Relaxed structures: Y3PdIn5

A uniaxial stress strained Y3PdIn5 along [1-100]. Positive strain is tensile. Indices refer to the conventional cell of the ordered crystal (P-62m). The atoms and the rest of the lattice relaxed, so that the only stress is the imposed one.

Y3PdIn5 (P-62m), relaxed in r2SCAN+SOC:
{"group": "P-62m", "cell": {"a": 7.45, "c": 4.492}, "sites": [["In", "2d", "1/3", "2/3", 0.5], ["In", "3g", 0, 0.2393, 0.5], ["Pd", "1a", 0, 0, 0], ["Y", "3f", 0, 0.597, 0]]}

Y3PdIn5 (P-62m), relaxed in HISS:
{"group": "P-62m", "cell": {"a": 7.413, "c": 4.509}, "sites": [["In", "2d", "1/3", "2/3", 0.5], ["In", "3g", 0, 0.2387, 0.5], ["Pd", "1a", 0, 0, 0], ["Y", "3f", 0, 0.5938, 0]]}

Y3PdIn5 (P-62m), relaxed in HSE06:
{"group": "P-62m", "cell": {"a": 7.441, "c": 4.505}, "sites": [["In", "2d", "1/3", "2/3", 0.5], ["In", "3g", 0, 0.239, 0.5], ["Pd", "1a", 0, 0, 0], ["Y", "3f", 0, 0.595, 0]]}

Y3PdIn5 (P-62m), -1.5% uniaxial strain along [1-100], relaxed in r2SCAN:
{"group": "Amm2", "cell": {"a": 4.514, "b": 12.712, "c": 7.483}, "sites": [["In", "2b", 0.5, 0, 0.7619], ["In", "4e", 0.5, 0.1195, 0.1205], ["In", "4e", 0.5, 0.1663, 0.4996], ["Pd", "2a", 0, 0, 0.0008], ["Y", "2a", 0, 0, 0.4028], ["Y", "4d", 0, 0.2019, 0.7972]]}

Y3PdIn5 (P-62m), -1.5% uniaxial strain along [1-100], relaxed in PBEsol:
{"group": "Amm2", "cell": {"a": 4.455, "b": 12.598, "c": 7.417}, "sites": [["In", "2b", 0.5, 0, 0.7615], ["In", "4e", 0.5, 0.1198, 0.1208], ["In", "4e", 0.5, 0.1663, 0.4995], ["Pd", "2a", 0, 0, 0.0009], ["Y", "2a", 0, 0, 0.4034], ["Y", "4d", 0, 0.2022, 0.7968]]}

Y3PdIn5 (P-62m), -1.5% uniaxial strain along [1-100], relaxed in r2SCAN+SOC:
{"group": "Amm2", "cell": {"a": 4.512, "b": 12.71, "c": 7.48}, "sites": [["In", "2b", 0.5, 0, 0.7618], ["In", "4e", 0.5, 0.1195, 0.1205], ["In", "4e", 0.5, 0.1663, 0.4996], ["Pd", "2a", 0, 0, 0.0008], ["Y", "2a", 0, 0, 0.4028], ["Y", "4d", 0, 0.2019, 0.7972]]}

Y3PdIn5 (P-62m), -1.5% uniaxial strain along [1-100], relaxed in HISS:
{"group": "Amm2", "cell": {"a": 4.527, "b": 12.647, "c": 7.443}, "sites": [["In", "2b", 0.5, 0, 0.7622], ["In", "4e", 0.5, 0.1192, 0.1203], ["In", "4e", 0.5, 0.1664, 0.4995], ["Pd", "2a", 0, 0, 0.0008], ["Y", "2a", 0, 0, 0.4062], ["Y", "4d", 0, 0.2035, 0.7956]]}

Y3PdIn5 (P-62m), -1.5% uniaxial strain along [1-100], relaxed in HSE06:
{"group": "Amm2", "cell": {"a": 4.523, "b": 12.695, "c": 7.472}, "sites": [["In", "2b", 0.5, 0, 0.7621], ["In", "4e", 0.5, 0.1194, 0.1204], ["In", "4e", 0.5, 0.1664, 0.4995], ["Pd", "2a", 0, 0, 0.0008], ["Y", "2a", 0, 0, 0.405], ["Y", "4d", 0, 0.2029, 0.7962]]}

Y3PdIn5 (P-62m), -0.75% uniaxial strain along [1-100], relaxed in r2SCAN:
{"group": "Amm2", "cell": {"a": 4.504, "b": 12.809, "c": 7.467}, "sites": [["In", "2b", 0.5, 0, 0.7613], ["In", "4e", 0.5, 0.1196, 0.12], ["In", "4e", 0.5, 0.1665, 0.4998], ["Pd", "2a", 0, 0, 0.0004], ["Y", "2a", 0, 0, 0.403], ["Y", "4d", 0, 0.2017, 0.7978]]}

Y3PdIn5 (P-62m), -0.75% uniaxial strain along [1-100], relaxed in PBEsol:
{"group": "Amm2", "cell": {"a": 4.446, "b": 12.694, "c": 7.4}, "sites": [["In", "2b", 0.5, 0, 0.7609], ["In", "4e", 0.5, 0.1198, 0.1203], ["In", "4e", 0.5, 0.1665, 0.4998], ["Pd", "2a", 0, 0, 0.0004], ["Y", "2a", 0, 0, 0.4036], ["Y", "4d", 0, 0.202, 0.7975]]}

Y3PdIn5 (P-62m), -0.75% uniaxial strain along [1-100], relaxed in r2SCAN+SOC:
{"group": "Amm2", "cell": {"a": 4.502, "b": 12.806, "c": 7.465}, "sites": [["In", "2b", 0.5, 0, 0.7612], ["In", "4e", 0.5, 0.1196, 0.1201], ["In", "4e", 0.5, 0.1665, 0.4998], ["Pd", "2a", 0, 0, 0.0004], ["Y", "2a", 0, 0, 0.4029], ["Y", "4d", 0, 0.2017, 0.7979]]}

Y3PdIn5 (P-62m), -0.75% uniaxial strain along [1-100], relaxed in HISS:
{"group": "Amm2", "cell": {"a": 4.519, "b": 12.743, "c": 7.427}, "sites": [["In", "2b", 0.5, 0, 0.7618], ["In", "4e", 0.5, 0.1193, 0.1198], ["In", "4e", 0.5, 0.1665, 0.4998], ["Pd", "2a", 0, 0, 0.0004], ["Y", "2a", 0, 0, 0.4062], ["Y", "4d", 0, 0.2033, 0.7963]]}

Y3PdIn5 (P-62m), -0.75% uniaxial strain along [1-100], relaxed in HSE06:
{"group": "Amm2", "cell": {"a": 4.514, "b": 12.792, "c": 7.456}, "sites": [["In", "2b", 0.5, 0, 0.7615], ["In", "4e", 0.5, 0.1194, 0.1199], ["In", "4e", 0.5, 0.1665, 0.4998], ["Pd", "2a", 0, 0, 0.0004], ["Y", "2a", 0, 0, 0.405], ["Y", "4d", 0, 0.2027, 0.7968]]}

Y3PdIn5 (P-62m), +0.75% uniaxial strain along [1-100], relaxed in r2SCAN:
{"group": "Amm2", "cell": {"a": 4.485, "b": 13.003, "c": 7.436}, "sites": [["In", "2b", 0.5, 0, 0.2398], ["In", "4e", 0.5, 0.1197, 0.8808], ["In", "4e", 0.5, 0.1668, 0.4998], ["Pd", "2a", 0, 0, 0.0003], ["Y", "2a", 0, 0, 0.597], ["Y", "4d", 0, 0.2012, 0.2008]]}

Y3PdIn5 (P-62m), +0.75% uniaxial strain along [1-100], relaxed in PBEsol:
{"group": "Amm2", "cell": {"a": 4.427, "b": 12.885, "c": 7.369}, "sites": [["In", "2b", 0.5, 0, 0.2404], ["In", "4e", 0.5, 0.12, 0.8805], ["In", "4e", 0.5, 0.1668, 0.4998], ["Pd", "2a", 0, 0, 0.0003], ["Y", "2a", 0, 0, 0.5964], ["Y", "4d", 0, 0.2016, 0.2011]]}

Y3PdIn5 (P-62m), +0.75% uniaxial strain along [1-100], relaxed in r2SCAN+SOC:
{"group": "Amm2", "cell": {"a": 4.483, "b": 13.0, "c": 7.435}, "sites": [["In", "2b", 0.5, 0, 0.2399], ["In", "4e", 0.5, 0.1197, 0.8807], ["In", "4e", 0.5, 0.1668, 0.4998], ["Pd", "2a", 0, 0, 0.0003], ["Y", "2a", 0, 0, 0.597], ["Y", "4d", 0, 0.2012, 0.2008]]}

Y3PdIn5 (P-62m), +0.75% uniaxial strain along [1-100], relaxed in HISS:
{"group": "Amm2", "cell": {"a": 4.501, "b": 12.936, "c": 7.398}, "sites": [["In", "2b", 0.5, 0, 0.2392], ["In", "4e", 0.5, 0.1195, 0.8811], ["In", "4e", 0.5, 0.1668, 0.4998], ["Pd", "2a", 0, 0, 0.0003], ["Y", "2a", 0, 0, 0.5939], ["Y", "4d", 0, 0.2029, 0.2025]]}

Y3PdIn5 (P-62m), +0.75% uniaxial strain along [1-100], relaxed in HSE06:
{"group": "Amm2", "cell": {"a": 4.496, "b": 12.985, "c": 7.426}, "sites": [["In", "2b", 0.5, 0, 0.2395], ["In", "4e", 0.5, 0.1196, 0.8809], ["In", "4e", 0.5, 0.1668, 0.4998], ["Pd", "2a", 0, 0, 0.0003], ["Y", "2a", 0, 0, 0.5951], ["Y", "4d", 0, 0.2023, 0.2019]]}

Y3PdIn5 (P-62m), +1.5% uniaxial strain along [1-100], relaxed in r2SCAN:
{"group": "Amm2", "cell": {"a": 4.476, "b": 13.1, "c": 7.422}, "sites": [["In", "2b", 0.5, 0, 0.2403], ["In", "4e", 0.5, 0.1198, 0.8811], ["In", "4e", 0.5, 0.1669, 0.4996], ["Pd", "2a", 0, 0, 0.0007], ["Y", "2a", 0, 0, 0.5971], ["Y", "4d", 0, 0.2009, 0.2002]]}

Y3PdIn5 (P-62m), +1.5% uniaxial strain along [1-100], relaxed in PBEsol:
{"group": "Amm2", "cell": {"a": 4.417, "b": 12.981, "c": 7.354}, "sites": [["In", "2b", 0.5, 0, 0.241], ["In", "4e", 0.5, 0.12, 0.8809], ["In", "4e", 0.5, 0.1669, 0.4995], ["Pd", "2a", 0, 0, 0.0007], ["Y", "2a", 0, 0, 0.5965], ["Y", "4d", 0, 0.2013, 0.2005]]}

Y3PdIn5 (P-62m), +1.5% uniaxial strain along [1-100], relaxed in r2SCAN+SOC:
{"group": "Amm2", "cell": {"a": 4.473, "b": 13.097, "c": 7.421}, "sites": [["In", "2b", 0.5, 0, 0.2404], ["In", "4e", 0.5, 0.1198, 0.8811], ["In", "4e", 0.5, 0.1669, 0.4997], ["Pd", "2a", 0, 0, 0.0007], ["Y", "2a", 0, 0, 0.5971], ["Y", "4d", 0, 0.2009, 0.2002]]}

Y3PdIn5 (P-62m), +1.5% uniaxial strain along [1-100], relaxed in HISS:
{"group": "Amm2", "cell": {"a": 4.491, "b": 13.032, "c": 7.385}, "sites": [["In", "2b", 0.5, 0, 0.2396], ["In", "4e", 0.5, 0.1195, 0.8815], ["In", "4e", 0.5, 0.1669, 0.4996], ["Pd", "2a", 0, 0, 0.0006], ["Y", "2a", 0, 0, 0.594], ["Y", "4d", 0, 0.2026, 0.2018]]}

Y3PdIn5 (P-62m), +1.5% uniaxial strain along [1-100], relaxed in HSE06:
{"group": "Amm2", "cell": {"a": 4.487, "b": 13.082, "c": 7.412}, "sites": [["In", "2b", 0.5, 0, 0.24], ["In", "4e", 0.5, 0.1196, 0.8813], ["In", "4e", 0.5, 0.1669, 0.4996], ["Pd", "2a", 0, 0, 0.0006], ["Y", "2a", 0, 0, 0.5952], ["Y", "4d", 0, 0.202, 0.2012]]}

Y3PdIn5 (P-62m), +1.5% uniaxial strain along [1-100], other dimensions held, relaxed in r2SCAN:
{"group": "Amm2", "cell": {"a": 4.495, "b": 13.1, "c": 7.451}, "sites": [["In", "2b", 0.5, 0, 0.24], ["In", "4e", 0.5, 0.1197, 0.881], ["In", "4e", 0.5, 0.1669, 0.4997], ["Pd", "2a", 0, 0, 0.0005], ["Y", "2a", 0, 0, 0.5975], ["Y", "4d", 0, 0.2008, 0.2002]]}

Y3PdIn5 (P-62m), +1.5% uniaxial strain along [1-100], other dimensions held, relaxed in PBEsol:
{"group": "Amm2", "cell": {"a": 4.436, "b": 12.981, "c": 7.384}, "sites": [["In", "2b", 0.5, 0, 0.2406], ["In", "4e", 0.5, 0.1199, 0.8808], ["In", "4e", 0.5, 0.1669, 0.4996], ["Pd", "2a", 0, 0, 0.0006], ["Y", "2a", 0, 0, 0.5969], ["Y", "4d", 0, 0.2012, 0.2005]]}

Y3PdIn5 (P-62m), +1.5% uniaxial strain along [1-100], other dimensions held, relaxed in r2SCAN+SOC:
{"group": "Amm2", "cell": {"a": 4.492, "b": 13.097, "c": 7.45}, "sites": [["In", "2b", 0.5, 0, 0.24], ["In", "4e", 0.5, 0.1197, 0.881], ["In", "4e", 0.5, 0.1669, 0.4997], ["Pd", "2a", 0, 0, 0.0005], ["Y", "2a", 0, 0, 0.5976], ["Y", "4d", 0, 0.2008, 0.2002]]}

Y3PdIn5 (P-62m), +1.5% uniaxial strain along [1-100], other dimensions held, relaxed in HISS:
{"group": "Amm2", "cell": {"a": 4.51, "b": 13.032, "c": 7.413}, "sites": [["In", "2b", 0.5, 0, 0.2393], ["In", "4e", 0.5, 0.1194, 0.8814], ["In", "4e", 0.5, 0.1668, 0.4997], ["Pd", "2a", 0, 0, 0.0005], ["Y", "2a", 0, 0, 0.5944], ["Y", "4d", 0, 0.2025, 0.2019]]}

Y3PdIn5 (P-62m), +1.5% uniaxial strain along [1-100], other dimensions held, relaxed in HSE06:
{"group": "Amm2", "cell": {"a": 4.505, "b": 13.082, "c": 7.441}, "sites": [["In", "2b", 0.5, 0, 0.2396], ["In", "4e", 0.5, 0.1195, 0.8812], ["In", "4e", 0.5, 0.1669, 0.4996], ["Pd", "2a", 0, 0, 0.0005], ["Y", "2a", 0, 0, 0.5956], ["Y", "4d", 0, 0.2019, 0.2013]]}
